Relaxed structures: Fm-3m Pt(100) on I-43m Ca4Al6O13(100)

10 cells of Pt(100) on 1 of Ca4Al6O13(100), with [021] along [001]; the film is strained by −0.2% and −0.2% in the plane and +0.4% along its normal. The learned potential PET-MAD placed the film on the substrate, for up to three pairs of terminations. DFT then relaxed up to 6 Å on each side of the interface, with the rest of the substrate held and the rest of the film rigid, and the same atoms of each slab alone.

The interface (Al30Ca20O65Pt60), relaxed in r2SCAN+rVV10:
175
Lattice="8.7841 0 0 0 8.7841 0 0 0 48" pbc="T T F"
O 0.798 2.04 6.84
Ca 3.032 1.887 6.916
Al 0.293 3.564 7.41
O 1.289 4.854 7.842
O 4.991 1.2 7.936
Ca 7.353 1.173 8.039
O 7.483 3.464 7.999
O 5.714 5.687 8.498
O 3.197 3.094 8.664
Al 2.229 4.425 9.245
Al 6.621 4.373 9.219
Al 4.478 2.107 9.356
Al 4.611 6.43 9.512
O 8.444 0.33 9.687
O 3.149 5.717 10.013
O 5.654 3.172 10.096
O 1.282 3.696 10.541
O 7.582 5.138 10.477
O 3.624 1.178 10.577
O 5.221 7.58 10.6
Ca 1.317 1.418 10.686
Ca 7.533 7.421 10.706
Al 0.001 4.402 11.5
Al 4.389 8.777 11.591
Ca 5.776 3.036 12.359
Ca 2.992 5.713 12.363
O 8.02 3.184 12.5
O 0.766 5.644 12.477
O 3.183 7.943 12.546
O 5.582 0.815 12.562
O 1.229 1.229 12.948
O 7.555 7.555 12.948
Al 2.196 0 13.735
Al 6.588 0 13.735
Al 0 2.196 13.735
O 4.392 4.392 13.735
Al 0 6.588 13.735
O 7.555 1.229 14.522
O 1.229 7.555 14.522
O 3.163 0.787 14.964
O 0.787 3.163 14.964
O 7.997 5.621 14.964
O 5.621 7.997 14.964
Ca 3.043 3.043 15.084
Ca 5.742 5.742 15.084
Al 4.392 0 15.931
Al 0 4.392 15.931
Ca 7.434 1.349 16.777
Ca 1.349 7.434 16.777
O 5.179 1.229 16.898
O 7.555 3.605 16.898
O 1.229 5.179 16.898
O 3.605 7.555 16.898
O 3.163 3.163 17.34
O 5.621 5.621 17.34
O 0 0 18.127
Al 4.392 2.196 18.127
Al 2.196 4.392 18.127
Al 6.588 4.392 18.127
Al 4.392 6.588 18.127
O 5.621 3.163 18.914
O 3.163 5.621 18.914
O 3.605 1.229 19.356
O 1.229 3.605 19.356
O 7.555 5.179 19.356
O 5.179 7.555 19.356
Ca 1.349 1.349 19.476
Ca 7.434 7.434 19.476
Al 4.392 0 20.323
Al 0 4.392 20.323
Ca 5.742 3.043 21.169
Ca 3.043 5.742 21.169
O 5.621 0.787 21.29
O 7.997 3.163 21.29
O 0.787 5.621 21.29
O 3.163 7.997 21.29
O 1.229 1.229 21.732
O 7.555 7.555 21.732
Al 2.196 0 22.519
Al 6.588 0 22.519
Al 0 2.196 22.519
O 4.392 4.392 22.519
Al 0 6.588 22.519
O 7.555 1.229 23.306
O 1.229 7.555 23.306
O 3.17 0.793 23.728
O 5.595 7.919 23.703
O 0.755 3.176 23.771
O 8.012 5.666 23.774
Ca 3.012 3.034 23.854
Ca 5.787 5.675 23.959
Al 8.773 4.424 24.74
Al 4.394 8.752 24.666
Ca 7.497 1.483 25.544
O 5.193 1.232 25.559
O 7.446 3.75 25.641
Ca 1.212 7.447 25.567
O 3.562 7.556 25.681
O 1.166 5.158 25.794
O 3.175 3.278 26.111
O 5.605 5.693 26.335
O 0.282 0.345 26.669
Al 4.359 2.186 26.771
Al 4.115 6.374 26.777
Al 2.105 4.346 27.038
Al 6.606 4.412 27.043
O 5.703 3.006 27.571
O 2.996 5.652 27.805
O 3.795 1.119 28.04
Ca 1.593 1.082 28.242
O 1.212 3.34 28.192
O 7.604 4.943 28.362
Ca 5.755 1.394 29.028
Al 8.69 3.912 29.165
O 7.704 2.48 29.852
Pt 8.098 0.992 31.245
Pt 7.002 3.833 31.315
Pt 1.885 1.998 31.429
Pt 0.963 4.631 31.359
Pt 3.563 5.496 31.401
Pt 6.201 6.424 31.385
Pt 0.143 7.221 31.357
Pt 2.742 8.152 31.415
Pt 5.336 0.199 31.541
Pt 4.446 2.847 31.454
Pt 0.974 0.244 33.325
Pt 6.279 1.995 33.314
Pt 0.073 2.874 33.284
Pt 5.378 4.622 33.318
Pt 7.998 5.505 33.302
Pt 1.836 6.396 33.347
Pt 7.173 8.152 33.303
Pt 3.599 1.12 33.397
Pt 2.704 3.772 33.364
Pt 4.473 7.222 33.381
Pt 5.385 0.237 35.288
Pt 8.009 1.125 35.278
Pt 1.845 2.011 35.295
Pt 4.501 2.881 35.304
Pt 7.129 3.751 35.274
Pt 0.958 4.639 35.293
Pt 3.607 5.505 35.302
Pt 6.264 6.382 35.28
Pt 0.095 7.277 35.284
Pt 2.732 8.149 35.313
Pt 0.978 0.244 37.236
Pt 3.613 1.122 37.236
Pt 6.248 2.001 37.236
Pt 0.099 2.879 37.236
Pt 2.735 3.757 37.236
Pt 5.37 4.636 37.236
Pt 8.005 5.514 37.236
Pt 1.856 6.393 37.236
Pt 4.491 7.271 37.236
Pt 7.127 8.149 37.236
Pt 5.37 0.243 39.203
Pt 8.005 1.122 39.203
Pt 1.856 2 39.203
Pt 4.492 2.878 39.203
Pt 7.127 3.757 39.203
Pt 0.978 4.635 39.203
Pt 3.613 5.514 39.203
Pt 6.248 6.392 39.203
Pt 0.1 7.27 39.203
Pt 2.735 8.149 39.203
Pt 0.977 0.245 41.121
Pt 3.612 1.124 41.121
Pt 6.247 2.002 41.121
Pt 0.099 2.88 41.121
Pt 2.734 3.759 41.121
Pt 5.369 4.637 41.121
Pt 8.004 5.516 41.121
Pt 1.855 6.394 41.121
Pt 4.49 7.272 41.121
Pt 7.126 8.151 41.121

The strained slab of Fm-3m Pt(100) alone (Pt60), relaxed in r2SCAN+rVV10:
60
Lattice="8.7841 0 0 0 8.7841 0 0 0 23.04" pbc="T T F"
Pt 5.372 0.238 6.684
Pt 8.007 1.116 6.684
Pt 1.858 1.994 6.684
Pt 4.493 2.872 6.684
Pt 7.128 3.751 6.684
Pt 0.979 4.629 6.684
Pt 3.615 5.508 6.684
Pt 6.25 6.387 6.684
Pt 0.101 7.265 6.684
Pt 2.736 8.143 6.684
Pt 0.979 0.237 8.602
Pt 3.614 1.115 8.602
Pt 6.25 1.994 8.602
Pt 0.101 2.872 8.602
Pt 2.736 3.751 8.602
Pt 5.371 4.629 8.602
Pt 8.006 5.508 8.601
Pt 1.858 6.386 8.602
Pt 4.493 7.264 8.602
Pt 7.128 8.143 8.602
Pt 5.371 0.236 10.552
Pt 8.007 1.115 10.552
Pt 1.857 1.994 10.552
Pt 4.493 2.872 10.552
Pt 7.128 3.75 10.552
Pt 0.979 4.629 10.552
Pt 3.614 5.507 10.552
Pt 6.25 6.385 10.552
Pt 0.101 7.264 10.552
Pt 2.736 8.142 10.552
Pt 0.979 0.236 12.5
Pt 3.614 1.115 12.5
Pt 6.25 1.993 12.5
Pt 0.101 2.871 12.5
Pt 2.736 3.75 12.5
Pt 5.371 4.628 12.5
Pt 8.006 5.507 12.5
Pt 1.858 6.385 12.5
Pt 4.493 7.263 12.5
Pt 7.128 8.142 12.5
Pt 5.372 0.236 14.467
Pt 8.007 1.114 14.467
Pt 1.858 1.992 14.467
Pt 4.493 2.871 14.467
Pt 7.128 3.749 14.467
Pt 0.98 4.628 14.467
Pt 3.615 5.506 14.467
Pt 6.25 6.384 14.467
Pt 0.101 7.263 14.467
Pt 2.736 8.141 14.467
Pt 0.978 0.237 16.385
Pt 3.614 1.116 16.385
Pt 6.249 1.994 16.385
Pt 0.1 2.873 16.385
Pt 2.735 3.751 16.385
Pt 5.37 4.63 16.385
Pt 8.006 5.508 16.385
Pt 1.857 6.386 16.385
Pt 4.492 7.265 16.385
Pt 7.127 8.143 16.385
